Relaxed surfaces of PdBiTe (P213)

Miller indices refer to the conventional cell with roughly a = 6.7 Å. A slab's termination, or an adsorbate's site, needn't be the most stable one. Unless it was free, the lattice is the bulk crystal's, which may come from another functional.

A (211) slab (32 Bi, 32 Pd and 32 Te atoms), relaxed in r2SCAN with the first 40 atoms held:
96
Lattice="11.6467 0 0 0 19.0189 0 0 0 25.4406" pbc="T T F"
Te 1.454 1.184 10.678
Bi 10.213 3.513 10.712
Te 1.454 10.694 10.678
Bi 10.213 13.022 10.712
Pd 7.751 2.344 11.348
Bi 6.33 4.755 11.305
Pd 7.751 11.853 11.348
Bi 6.33 14.264 11.305
Te 9.218 0 11.372
Bi 0.42 7.132 11.367
Te 3.403 7.132 11.367
Pd 7.805 7.132 11.367
Te 9.218 9.509 11.372
Bi 0.42 16.642 11.367
Te 3.403 16.642 11.367
Pd 7.805 16.642 11.367
Te 5.336 1.193 12.051
Bi 2.448 3.619 12.084
Te 5.336 10.703 12.051
Bi 2.448 13.129 12.084
Pd 11.633 0.033 12.72
Pd 11.633 9.543 12.72
Pd 11.633 4.755 12.778
Pd 11.633 14.264 12.778
Te 9.218 5.939 13.423
Te 9.218 15.448 13.423
Bi 6.33 8.267 13.457
Bi 6.33 17.777 13.457
Bi 2.448 0 14.051
Pd 3.923 2.377 14.112
Bi 8.184 2.377 14.112
Te 11.167 2.377 14.112
Te 5.336 4.755 14.117
Pd 3.869 7.099 14.093
Bi 2.448 9.509 14.051
Pd 3.923 11.887 14.112
Bi 8.184 11.887 14.112
Te 11.167 11.887 14.112
Te 5.336 14.264 14.117
Pd 3.869 16.608 14.093
Te 4.405 6.125 7.597
Te 4.386 15.591 7.572
Pd 7.882 0.46 7.777
Bi 2.517 8.424 7.966
Bi 2.52 17.909 7.978
Te 1.353 4.749 8.493
Te 1.36 14.231 8.488
Bi 10.401 0.034 8.582
Bi 4.175 2.373 8.636
Te 7.088 2.787 8.6
Bi 10.393 9.554 8.616
Bi 4.237 11.892 8.607
Te 7.129 12.359 8.618
Pd 0.148 7.168 8.71
Pd 6.723 15.216 8.709
Pd 0.148 16.644 8.7
Pd 0.139 2.411 8.833
Pd 6.695 5.915 8.79
Pd 0.141 11.9 8.84
Te 9.334 5.964 9.207
Te 9.335 15.482 9.236
Bi 6.416 8.543 9.318
Bi 6.344 17.886 9.253
Pd 3.759 4.786 9.964
Pd 3.762 14.292 9.963
Pd 3.882 9.517 10.098
Pd 3.864 19.016 10.112
Te 1.502 5.825 14.836
Bi 10.189 8.397 14.809
Te 1.534 15.276 14.846
Bi 10.195 17.902 14.789
Pd 7.807 4.778 15.401
Pd 7.815 14.31 15.4
Pd 7.781 0.024 15.519
Pd 7.758 9.501 15.544
Bi 2.332 3.277 16.178
Te 5.474 10.882 16.214
Te 5.315 1.147 16.257
Bi 2.257 12.622 16.264
Pd 0 16.503 16.543
Pd 11.615 7.037 16.606
Pd 11.462 2.214 16.668
Pd 3.163 9.756 16.658
Pd 11.301 11.708 16.7
Bi 4.374 17.382 16.661
Bi 4.197 7.237 16.774
Te 7.171 7.141 16.858
Te 7.296 16.665 16.859
Te 1.274 18.879 16.876
Bi 10.161 4.666 17.033
Bi 10.149 14.236 16.975
Te 0.774 9.359 17.549
Te 9.143 1.179 17.626
Te 8.967 10.761 17.683
Bi 7.117 13.057 17.684
Bi 7.458 3.591 17.835
